Relaxed structures from a DFT study of a Ge dangling bond (backed by three Ge) near the interface of GeO2 on Ge(001)

They can include metastable forms and reference structures, such as a clean host or a free molecule. Learned potentials proposed many of the starting structures, and made any amorphous part.

A periodic cell (Ge124H5O63, charge -1), relaxed in r2SCAN:
192
Lattice="11.3532 0 0 0 11.3532 0 0.4811 -0.3806 28.5721" pbc="T T T"
O 5.005 4.83 0.109
H 4.35 9.278 0.057
O 5.79 0.568 0.575
O 3.16 2.825 0.818
O 8.575 8.225 0.786
H 11.142 5.422 1.015
Ge 7.211 1.364 1.31
Ge 2.027 7.433 1.282
Ge 9.758 9.47 1.312
Ge 1.968 1.647 1.439
Ge 4.279 4.026 1.514
Ge 10.18 4.354 1.533
Ge 3.861 9.164 1.483
Ge 7.45 7.109 1.662
Ge 2.941 5.63 2.748
Ge 0.192 8.393 2.656
Ge 3.051 11.174 2.703
Ge 8.6 11.185 2.651
Ge 0.179 2.745 2.759
Ge 5.915 2.784 2.83
Ge 5.731 8.352 2.858
Ge 8.741 5.592 3.028
Ge 10.069 1.257 4.091
Ge 1.522 9.875 4.149
Ge 4.487 1.251 4.159
Ge 1.551 4.193 4.197
Ge 7.185 9.854 4.175
Ge 7.258 4.163 4.319
Ge 4.394 6.902 4.278
Ge 10.216 7.042 4.269
Ge 3.02 2.72 5.538
Ge 8.707 2.683 5.606
Ge 2.96 8.418 5.582
Ge 8.676 8.453 5.574
Ge 0.111 11.25 5.594
Ge 5.812 5.539 5.716
Ge 0.201 5.579 5.69
Ge 5.851 11.25 5.662
Ge 1.569 1.327 6.974
Ge 10.102 4.132 7.036
Ge 7.271 7.02 7.017
Ge 4.399 9.815 7.023
Ge 7.283 1.303 7.063
Ge 4.395 4.096 7.073
Ge 1.608 7.001 7.078
Ge 10.066 9.841 7.05
Ge 2.976 -0.098 8.405
Ge 0.18 2.726 8.447
Ge 8.669 5.574 8.418
Ge 8.675 -0.106 8.5
Ge 5.847 2.706 8.471
Ge 3.01 5.561 8.49
Ge 0.146 8.406 8.454
Ge 5.84 8.412 8.45
Ge 7.261 4.17 9.849
Ge 1.586 9.831 9.843
Ge 4.394 1.291 9.857
Ge 10.122 1.314 9.889
Ge 1.579 4.136 9.899
Ge 4.451 6.982 9.894
Ge 10.075 6.974 9.866
Ge 7.237 9.826 9.906
Ge 0.193 -0.128 11.285
Ge 5.773 -0.122 11.299
Ge 3.016 2.714 11.31
Ge 8.695 2.777 11.255
Ge 5.853 5.546 11.31
Ge 11.495 5.562 11.287
Ge 3.025 8.44 11.272
Ge 8.664 8.386 11.303
Ge 7.2 1.386 12.596
Ge 1.593 7.004 12.642
Ge 1.633 1.246 12.724
Ge 10.098 4.153 12.742
Ge 7.231 6.979 12.739
Ge 10.121 9.808 12.692
Ge 4.429 4.14 12.751
Ge 4.383 9.833 12.798
Ge 8.598 -0.068 13.912
Ge 11.567 2.675 14.072
Ge 2.976 5.601 14.09
Ge 0.238 8.388 14.125
Ge 5.831 2.69 14.177
Ge 8.675 5.596 14.155
Ge 5.803 8.392 14.184
Ge 3.017 -0.094 14.307
Ge 10.063 1.231 15.358
Ge 7.234 9.942 15.417
Ge 1.64 4.096 15.477
Ge 10.178 6.962 15.548
Ge 7.26 4.155 15.562
Ge 4.271 7.037 15.622
Ge 1.582 9.764 15.729
Ge 4.607 1.182 15.75
Ge 9.138 8.943 16.537
Ge 10.892 10.74 16.702
Ge 8.962 2.875 16.775
Ge 3.36 3.002 16.891
Ge 11.367 5.261 16.863
Ge 5.635 5.457 16.869
Ge 6.354 0.066 17.181
O 10.121 4.086 17.317
Ge 3.016 8.448 17.314
O 4.475 4.26 17.511
H 0.609 5.657 18.196
O 6.408 6.396 18.179
O 8.43 8.781 18.173
O 10.807 0.135 18.332
O 8.506 2.145 18.332
Ge 4.854 9.803 18.322
O 2.498 2.489 18.366
O 2.138 7.457 18.604
O 3.928 11.043 19.23
O 10.714 7.482 19.372
O 6.723 3.863 19.539
O 5.509 8.729 19.62
Ge 6.369 7.218 19.727
Ge 9.217 8.373 19.669
O 1.115 9.751 19.732
Ge 8.243 3.005 19.813
Ge 0.996 8.01 19.814
Ge 11.064 10.785 19.896
Ge 2.6 2.96 20.037
O 9.604 4.024 20.203
O 3.834 4.168 20.294
O 1.113 3.759 20.467
O 7.972 7.445 20.45
O 9.709 9.837 20.511
Ge 5.503 4.402 20.694
Ge 3.955 0.212 20.872
O 11.461 0.747 20.942
O 5.657 6.127 20.925
O 2.855 1.554 21.041
O 8.035 1.895 21.149
O 5.583 0.672 21.338
Ge 10.949 3.896 21.305
O 1.282 7.576 21.492
O 3.478 10.238 21.898
Ge 6.558 1.902 22.088
O 10.892 5.421 22.113
O 5.872 3.516 22.165
Ge 11.216 1.093 22.633
O 10.682 2.75 22.594
O 5.682 8.421 22.575
Ge 0.438 6.732 22.779
O 10.039 -0.019 23.232
Ge 4.411 9.505 23.165
O 3.388 2.819 23.583
O 10.46 7.568 23.614
O 1.26 0.965 23.684
O 6.973 1.52 23.728
O 7.709 6.432 23.701
Ge 6.117 7.184 23.764
O 1.702 6.252 23.901
H 3.899 3.543 23.966
O 4.675 6.145 23.96
O 3.223 8.629 24.103
O 5.014 10.815 24.16
Ge 3.188 6.942 24.547
Ge 6.553 0.099 24.638
Ge 2.087 2.222 24.574
Ge 9.247 6.735 24.597
O 7.917 10.353 24.628
Ge 9.518 -0.276 24.886
O 0.992 3.544 24.879
O 10.037 5.253 25.107
O 6.03 8.233 25.18
O 10.479 9.792 25.555
H 9.5 0.98 25.731
O 2.798 1.508 26.005
Ge 11.239 4.315 25.971
O 8.744 7.638 26.028
O 6.414 0.681 26.286
O 3.091 6.717 26.284
Ge 7.099 8.016 26.529
O 1.704 10.177 26.482
O 10.382 3.011 26.787
O 11.801 7.727 26.901
Ge 11.522 9.446 26.884
Ge 2.654 0.15 27.075
O 0.862 5.107 27.201
O 6.4 6.609 27.286
Ge 1.736 6.633 27.421
O 6.913 9.459 27.502
O 4.195 10.773 27.47
Ge 5.937 10.938 27.549
O 8.117 4.349 27.652
Ge 9.359 3.226 28.21
Ge 6.951 5.411 28.444
O 10.804 9.917 28.414
O 1.774 0.659 28.5
O 8.607 1.651 28.512

A periodic cell (Ge124H5O63, charge +1), relaxed in r2SCAN:
192
Lattice="11.3532 0 0 0 11.3532 0 0.4811 -0.3806 28.5721" pbc="T T T"
H 4.358 9.259 0.04
O 5.004 4.826 0.101
O 5.793 0.556 0.581
O 3.159 2.824 0.82
O 8.574 8.225 0.784
H 11.147 5.426 1.014
Ge 7.211 1.362 1.292
Ge 2.023 7.422 1.258
Ge 9.759 9.469 1.291
Ge 1.963 1.643 1.419
Ge 4.281 4.024 1.5
Ge 10.178 4.353 1.506
Ge 3.86 9.153 1.462
Ge 7.449 7.1 1.637
Ge 0.196 8.388 2.641
Ge 8.605 11.186 2.641
Ge 0.175 2.747 2.742
Ge 2.939 5.634 2.738
Ge 3.055 11.167 2.682
Ge 5.918 2.78 2.822
Ge 5.733 8.349 2.842
Ge 8.742 5.586 3.01
Ge 4.488 1.246 4.134
Ge 10.071 1.258 4.073
Ge 1.523 9.874 4.127
Ge 1.55 4.191 4.174
Ge 10.216 7.038 4.244
Ge 7.185 9.854 4.15
Ge 7.261 4.162 4.301
Ge 4.4 6.901 4.261
Ge 3.022 2.718 5.526
Ge 8.711 2.681 5.598
Ge 2.96 8.418 5.571
Ge 8.677 8.45 5.562
Ge 0.115 11.249 5.58
Ge 5.815 5.54 5.706
Ge 0.204 5.581 5.678
Ge 5.852 11.246 5.65
Ge 1.569 1.325 6.955
Ge 7.283 1.3 7.043
Ge 10.106 4.134 7.016
Ge 7.274 7.019 7.001
Ge 4.4 9.814 7.003
Ge 10.067 9.842 7.027
Ge 4.397 4.096 7.053
Ge 1.609 7.001 7.06
Ge 2.977 -0.099 8.401
Ge 0.182 2.725 8.441
Ge 8.675 5.575 8.416
Ge 0.147 8.41 8.449
Ge 5.841 8.412 8.445
Ge 8.678 -0.11 8.496
Ge 5.847 2.705 8.466
Ge 3.013 5.559 8.484
Ge 4.393 1.291 9.843
Ge 7.26 4.171 9.834
Ge 1.584 9.834 9.83
Ge 10.122 1.315 9.873
Ge 1.579 4.137 9.883
Ge 4.448 6.987 9.878
Ge 10.078 6.981 9.852
Ge 7.237 9.826 9.89
Ge 0.191 -0.126 11.294
Ge 5.774 -0.118 11.305
Ge 3.011 2.711 11.318
Ge 8.694 2.776 11.259
Ge 5.855 5.55 11.311
Ge 11.501 5.568 11.292
Ge 3.023 8.441 11.281
Ge 8.665 8.388 11.311
Ge 7.206 1.38 12.591
Ge 1.592 7.008 12.643
Ge 1.633 1.24 12.724
Ge 4.43 4.141 12.735
Ge 10.1 4.157 12.729
Ge 7.227 6.987 12.731
Ge 10.127 9.802 12.689
Ge 4.379 9.842 12.789
Ge 8.595 -0.077 13.94
Ge 11.566 2.682 14.097
Ge 2.982 5.6 14.112
Ge 5.836 2.695 14.187
Ge 8.678 5.598 14.169
Ge 0.242 8.39 14.151
Ge 5.797 8.388 14.202
Ge 3.015 -0.095 14.336
Ge 10.058 1.24 15.361
Ge 7.199 9.955 15.429
Ge 1.626 4.115 15.483
Ge 7.251 4.17 15.558
Ge 10.162 6.978 15.555
Ge 4.25 7.061 15.629
Ge 4.611 1.194 15.741
Ge 1.573 9.774 15.745
Ge 9.116 8.963 16.571
Ge 10.881 10.763 16.738
Ge 8.943 2.876 16.798
Ge 3.351 3.015 16.928
Ge 11.354 5.274 16.906
Ge 5.636 5.48 16.899
Ge 6.349 0.081 17.22
O 10.114 4.084 17.296
Ge 3.002 8.457 17.36
O 4.474 4.275 17.504
H 0.591 5.635 18.248
O 6.39 6.431 18.192
O 8.418 8.783 18.196
O 8.48 2.15 18.339
O 10.802 0.153 18.355
O 2.502 2.488 18.386
Ge 4.855 9.807 18.368
O 2.119 7.443 18.604
O 3.934 11.062 19.241
O 10.707 7.484 19.359
O 6.746 3.895 19.554
Ge 9.217 8.372 19.694
O 5.508 8.734 19.652
O 1.11 9.746 19.692
Ge 8.251 3.014 19.836
Ge 6.365 7.221 19.768
Ge 0.983 8.008 19.829
Ge 11.072 10.788 19.919
Ge 2.609 2.962 20.069
O 9.642 4.004 20.174
O 3.86 4.158 20.275
O 1.129 3.777 20.472
O 7.975 7.439 20.468
O 9.716 9.837 20.524
Ge 5.516 4.399 20.72
Ge 3.963 0.218 20.896
O 5.648 6.126 20.947
O 11.477 0.745 20.959
O 2.854 1.552 21.06
O 8.046 1.9 21.162
O 5.596 0.686 21.32
Ge 10.962 3.901 21.313
O 1.268 7.597 21.503
O 3.487 10.227 21.892
Ge 6.569 1.897 22.106
O 10.887 5.439 22.091
O 5.884 3.511 22.183
O 10.691 2.758 22.598
O 5.683 8.411 22.574
Ge 11.217 1.097 22.65
Ge 0.43 6.736 22.791
O 10.027 -0.007 23.235
Ge 4.414 9.495 23.169
O 3.401 2.813 23.58
O 10.451 7.571 23.617
O 1.263 0.961 23.692
O 6.985 1.509 23.739
O 7.707 6.425 23.705
Ge 6.115 7.177 23.768
O 1.697 6.249 23.901
H 3.93 3.515 23.978
O 4.674 6.138 23.962
O 3.221 8.623 24.102
O 5.016 10.818 24.147
Ge 3.188 6.935 24.543
Ge 6.554 0.086 24.643
Ge 2.101 2.217 24.574
Ge 9.242 6.731 24.601
O 7.917 10.339 24.639
Ge 9.515 -0.282 24.89
O 1.011 3.545 24.877
O 10.045 5.25 25.099
O 6.026 8.237 25.176
O 10.491 9.787 25.541
H 9.497 0.968 25.744
O 2.813 1.497 26.002
Ge 11.245 4.308 25.957
O 8.742 7.63 26.035
O 6.406 0.672 26.29
O 3.087 6.713 26.282
Ge 7.097 8.018 26.522
O 1.719 10.151 26.49
O 10.386 3.001 26.77
O 11.783 7.719 26.92
Ge 11.524 9.44 26.873
Ge 2.655 0.139 27.066
O 0.854 5.096 27.204
O 6.388 6.611 27.278
Ge 1.725 6.622 27.401
O 6.907 9.449 27.513
O 4.191 10.771 27.501
O 8.114 4.343 27.633
Ge 5.933 10.93 27.55
Ge 9.358 3.22 28.181
Ge 6.948 5.407 28.416
O 10.802 9.921 28.404
O 1.767 0.657 28.488
O 8.609 1.647 28.503

A periodic cell (Ge124H5O63, net moment 1 μB), relaxed in r2SCAN:
192
Lattice="11.3532 0 0 0 11.3532 0 0.4811 -0.3806 28.5721" pbc="T T T"
O 5.008 4.828 0.106
H 4.358 9.27 0.051
O 5.794 0.564 0.58
O 3.162 2.825 0.819
O 8.577 8.225 0.786
H 11.149 5.423 1.016
Ge 7.214 1.365 1.304
Ge 2.028 7.43 1.272
Ge 9.761 9.471 1.302
Ge 1.968 1.646 1.43
Ge 4.282 4.025 1.508
Ge 10.183 4.354 1.522
Ge 3.864 9.16 1.475
Ge 7.452 7.106 1.652
Ge 0.196 8.392 2.648
Ge 8.604 11.186 2.646
Ge 2.942 5.632 2.742
Ge 3.055 11.172 2.693
Ge 0.18 2.745 2.751
Ge 5.919 2.784 2.826
Ge 5.734 8.35 2.851
Ge 8.744 5.589 3.02
Ge 4.49 1.249 4.147
Ge 10.072 1.257 4.083
Ge 1.525 9.875 4.138
Ge 1.553 4.192 4.186
Ge 7.187 9.854 4.163
Ge 7.262 4.163 4.311
Ge 4.399 6.902 4.27
Ge 10.219 7.041 4.258
Ge 3.023 2.719 5.531
Ge 8.71 2.682 5.601
Ge 2.962 8.418 5.576
Ge 8.679 8.452 5.567
Ge 0.115 11.249 5.587
Ge 5.815 5.54 5.711
Ge 0.204 5.58 5.683
Ge 5.854 11.249 5.656
Ge 1.572 1.326 6.964
Ge 10.106 4.133 7.026
Ge 7.275 7.02 7.009
Ge 4.402 9.815 7.013
Ge 10.069 9.841 7.039
Ge 7.285 1.301 7.053
Ge 4.398 4.096 7.063
Ge 1.611 7.001 7.069
Ge 2.979 -0.099 8.402
Ge 0.184 2.726 8.443
Ge 8.674 5.574 8.417
Ge 5.842 8.412 8.446
Ge 8.679 -0.108 8.497
Ge 5.849 2.705 8.467
Ge 3.014 5.56 8.486
Ge 0.149 8.408 8.451
Ge 4.395 1.291 9.85
Ge 7.262 4.17 9.841
Ge 1.587 9.832 9.836
Ge 10.124 1.315 9.88
Ge 1.581 4.136 9.89
Ge 4.452 6.985 9.885
Ge 10.078 6.978 9.858
Ge 7.239 9.826 9.897
Ge 0.194 -0.127 11.289
Ge 5.776 -0.12 11.302
Ge 3.015 2.712 11.314
Ge 8.697 2.776 11.255
Ge 5.856 5.548 11.309
Ge 11.501 5.565 11.289
Ge 3.027 8.441 11.276
Ge 8.666 8.387 11.306
Ge 7.207 1.382 12.592
Ge 1.596 7.006 12.642
Ge 1.636 1.242 12.723
Ge 4.433 4.14 12.741
Ge 10.102 4.155 12.733
Ge 7.231 6.983 12.733
Ge 10.126 9.804 12.69
Ge 4.384 9.838 12.792
Ge 8.599 -0.073 13.927
Ge 11.569 2.678 14.085
Ge 2.983 5.6 14.101
Ge 0.243 8.389 14.139
Ge 5.838 2.693 14.181
Ge 8.679 5.596 14.16
Ge 5.803 8.39 14.193
Ge 3.019 -0.094 14.323
Ge 10.062 1.237 15.36
Ge 7.216 9.95 15.424
Ge 1.635 4.107 15.479
Ge 10.17 6.971 15.549
Ge 7.259 4.164 15.56
Ge 4.262 7.051 15.626
Ge 4.613 1.19 15.744
Ge 1.579 9.77 15.739
Ge 9.128 8.953 16.555
Ge 10.887 10.752 16.722
Ge 8.956 2.878 16.789
Ge 3.36 3.01 16.91
Ge 11.364 5.27 16.884
Ge 5.638 5.471 16.884
Ge 6.355 0.076 17.203
O 10.127 4.083 17.308
Ge 3.011 8.455 17.339
O 4.477 4.27 17.509
H 0.605 5.651 18.221
O 6.405 6.414 18.184
O 8.428 8.779 18.186
O 10.804 0.144 18.345
O 8.495 2.151 18.338
Ge 4.859 9.806 18.346
O 2.509 2.483 18.374
O 2.132 7.455 18.609
O 3.935 11.052 19.237
O 10.715 7.485 19.368
O 6.729 3.877 19.546
O 5.513 8.732 19.636
Ge 6.37 7.219 19.747
Ge 9.22 8.371 19.684
O 1.113 9.754 19.716
Ge 8.245 3.012 19.826
Ge 0.993 8.014 19.827
Ge 11.066 10.789 19.911
Ge 2.602 2.958 20.052
O 9.616 4.021 20.192
O 3.842 4.162 20.288
O 1.113 3.763 20.453
O 7.976 7.44 20.46
O 9.712 9.837 20.52
Ge 5.506 4.401 20.707
Ge 3.958 0.215 20.885
O 5.65 6.127 20.932
O 11.461 0.751 20.952
O 2.848 1.549 21.049
O 8.038 1.9 21.157
O 5.586 0.684 21.331
Ge 10.955 3.903 21.305
O 1.281 7.595 21.503
O 3.484 10.232 21.897
Ge 6.562 1.903 22.1
O 10.897 5.438 22.092
O 5.877 3.517 22.175
Ge 11.213 1.101 22.644
O 10.691 2.762 22.597
O 5.685 8.416 22.577
Ge 0.438 6.737 22.787
O 10.028 -0.003 23.238
Ge 4.414 9.501 23.169
O 3.397 2.812 23.582
O 10.458 7.571 23.616
O 1.26 0.965 23.689
O 6.979 1.518 23.736
O 7.711 6.43 23.706
Ge 6.118 7.182 23.77
O 1.702 6.251 23.904
H 3.913 3.53 23.968
O 4.677 6.143 23.964
O 3.224 8.627 24.104
O 5.017 10.818 24.155
Ge 3.191 6.94 24.549
Ge 6.554 0.095 24.643
Ge 2.095 2.22 24.575
Ge 9.247 6.735 24.601
O 7.918 10.348 24.637
Ge 9.517 -0.276 24.893
O 1.005 3.547 24.879
O 10.046 5.253 25.102
O 6.03 8.237 25.182
O 10.49 9.792 25.545
H 9.498 0.973 25.748
O 2.804 1.502 26.005
Ge 11.245 4.313 25.966
O 8.746 7.638 26.033
O 6.41 0.679 26.29
O 3.092 6.718 26.286
Ge 7.101 8.019 26.528
O 1.715 10.162 26.49
O 10.386 3.007 26.779
O 11.793 7.723 26.911
Ge 11.524 9.443 26.879
Ge 2.656 0.145 27.073
O 0.861 5.103 27.204
O 6.399 6.612 27.284
Ge 1.732 6.629 27.414
O 6.914 9.457 27.51
O 4.195 10.775 27.49
O 8.121 4.349 27.644
Ge 5.937 10.936 27.553
Ge 9.362 3.224 28.197
Ge 6.953 5.409 28.432
O 10.802 9.92 28.408
O 1.772 0.658 28.496
O 8.61 1.65 28.508

A periodic cell (Ge124H5O63, charge +1), relaxed in r2SCAN:
192
Lattice="11.3532 0 0 0 11.3532 0 0.4811 -0.3806 28.5721" pbc="T T T"
O 5.02 4.82 0.112
H 4.381 9.271 0.063
O 5.794 0.559 0.583
O 3.165 2.83 0.827
O 8.579 8.233 0.793
H 11.156 5.427 1.024
Ge 7.211 1.366 1.304
Ge 2.037 7.434 1.269
Ge 9.765 9.478 1.302
Ge 1.974 1.65 1.437
Ge 4.287 4.028 1.513
Ge 10.19 4.355 1.522
Ge 3.874 9.166 1.482
Ge 7.457 7.11 1.657
Ge 0.205 8.4 2.646
Ge 8.61 11.193 2.646
Ge 2.949 5.64 2.745
Ge 3.065 11.177 2.699
Ge 0.187 2.751 2.757
Ge 5.924 2.787 2.832
Ge 5.743 8.354 2.863
Ge 8.754 5.593 3.021
Ge 10.075 1.266 4.087
Ge 1.531 9.883 4.142
Ge 4.497 1.259 4.156
Ge 1.56 4.201 4.191
Ge 7.196 9.865 4.17
Ge 7.267 4.173 4.312
Ge 4.401 6.909 4.278
Ge 10.226 7.051 4.258
Ge 3.032 2.729 5.535
Ge 8.715 2.693 5.602
Ge 2.966 8.429 5.581
Ge 8.691 8.462 5.568
Ge 0.122 11.26 5.586
Ge 5.821 5.549 5.714
Ge 0.211 5.59 5.686
Ge 5.864 11.258 5.663
Ge 1.578 1.338 6.965
Ge 10.112 4.143 7.029
Ge 7.28 7.034 7.007
Ge 4.41 9.826 7.016
Ge 10.079 9.854 7.044
Ge 7.291 1.323 7.064
Ge 4.404 4.109 7.07
Ge 1.614 7.013 7.077
Ge 2.988 -0.086 8.395
Ge 0.196 2.741 8.44
Ge 8.677 5.589 8.41
Ge 5.853 8.426 8.445
Ge 8.691 -0.091 8.496
Ge 5.853 2.722 8.476
Ge 3.02 5.576 8.487
Ge 0.152 8.421 8.458
Ge 7.272 4.197 9.848
Ge 1.605 9.846 9.835
Ge 4.396 1.305 9.85
Ge 10.14 1.333 9.883
Ge 1.588 4.153 9.895
Ge 4.461 7.002 9.887
Ge 10.08 6.982 9.861
Ge 7.249 9.843 9.894
Ge 8.719 2.806 11.246
Ge 0.218 -0.115 11.281
Ge 5.784 -0.103 11.286
Ge 3.026 2.733 11.304
Ge 5.853 5.573 11.313
Ge 11.501 5.577 11.288
Ge 3.027 8.444 11.272
Ge 8.67 8.403 11.3
Ge 7.212 1.412 12.562
Ge 1.594 7.02 12.649
Ge 1.631 1.283 12.728
Ge 4.427 4.166 12.742
Ge 7.256 7 12.749
Ge 10.155 9.806 12.672
Ge 10.11 4.175 12.751
Ge 4.392 9.857 12.78
Ge 8.661 -0.014 13.849
Ge 5.873 2.744 14.138
Ge 11.574 2.707 14.104
Ge 2.966 5.607 14.095
Ge 8.694 5.622 14.173
Ge 0.238 8.384 14.151
Ge 5.762 8.393 14.187
Ge 2.99 -0.117 14.286
Ge 7.399 9.884 15.298
Ge 10.075 1.235 15.365
Ge 1.633 4.13 15.516
Ge 7.271 4.184 15.562
Ge 10.198 6.949 15.6
Ge 4.279 7.015 15.635
Ge 4.552 1.296 15.656
Ge 1.567 9.788 15.746
Ge 9.201 8.936 16.604
Ge 10.898 10.775 16.749
Ge 8.917 2.85 16.767
Ge 3.34 3.047 16.939
Ge 11.344 5.23 16.942
Ge 5.654 5.459 16.901
Ge 6.031 11.103 16.851
O 10.124 4.006 17.314
Ge 2.952 8.39 17.284
O 4.49 4.27 17.541
O 6.398 6.449 18.178
O 8.393 8.84 18.191
O 8.349 2.097 18.276
H 0.556 5.579 18.299
O 10.78 0.175 18.363
O 2.537 2.447 18.393
Ge 4.732 9.723 18.42
O 2.094 7.441 18.584
O 10.674 7.512 19.312
O 3.938 11.061 19.25
O 6.728 3.888 19.548
Ge 9.191 8.4 19.685
O 5.514 8.731 19.662
O 1.095 9.752 19.67
Ge 8.216 2.962 19.794
Ge 6.362 7.2 19.766
Ge 0.95 8.014 19.805
Ge 11.062 10.799 19.924
Ge 2.598 2.939 20.072
O 9.629 3.925 20.12
O 3.84 4.139 20.305
O 1.107 3.744 20.441
O 7.965 7.449 20.462
O 9.708 9.846 20.532
Ge 5.503 4.38 20.721
Ge 3.95 0.207 20.919
O 5.632 6.111 20.934
O 11.472 0.741 20.976
O 2.83 1.527 21.066
O 8.025 1.863 21.134
O 5.582 0.686 21.312
Ge 10.937 3.874 21.279
O 1.232 7.595 21.474
O 3.488 10.193 21.883
O 10.859 5.438 22.006
Ge 6.567 1.883 22.107
O 5.892 3.501 22.183
O 10.68 2.762 22.594
O 5.673 8.386 22.576
Ge 11.206 1.1 22.667
Ge 0.401 6.712 22.758
O 10.013 0.003 23.25
Ge 4.407 9.469 23.175
O 3.394 2.806 23.585
O 10.426 7.545 23.588
O 1.257 0.966 23.702
O 6.984 1.49 23.735
O 7.69 6.4 23.705
Ge 6.1 7.153 23.778
O 1.682 6.225 23.851
H 3.925 3.51 23.979
O 4.655 6.117 23.951
O 3.204 8.602 24.096
O 5.01 10.807 24.131
Ge 3.162 6.909 24.526
Ge 6.547 0.07 24.645
Ge 2.097 2.219 24.59
Ge 9.228 6.714 24.596
O 7.909 10.323 24.637
Ge 9.505 -0.296 24.905
O 1.006 3.547 24.885
O 10.051 5.239 25.075
O 6.012 8.218 25.181
O 10.486 9.77 25.537
H 9.477 0.946 25.77
O 2.81 1.504 26.017
Ge 11.236 4.305 25.967
O 8.732 7.62 26.024
O 6.395 0.666 26.285
O 3.064 6.677 26.26
Ge 7.09 8.011 26.526
O 1.704 10.175 26.482
O 10.377 2.998 26.776
O 11.794 7.723 26.913
Ge 11.522 9.442 26.877
Ge 2.654 0.144 27.081
O 0.833 5.1 27.215
O 6.388 6.611 27.295
Ge 1.723 6.618 27.412
O 6.911 9.454 27.501
O 4.189 10.763 27.495
O 8.135 4.364 27.648
Ge 5.931 10.929 27.557
Ge 9.363 3.224 28.199
Ge 6.957 5.412 28.438
O 10.799 9.923 28.404
O 1.775 0.654 28.509
O 8.6 1.657 28.51
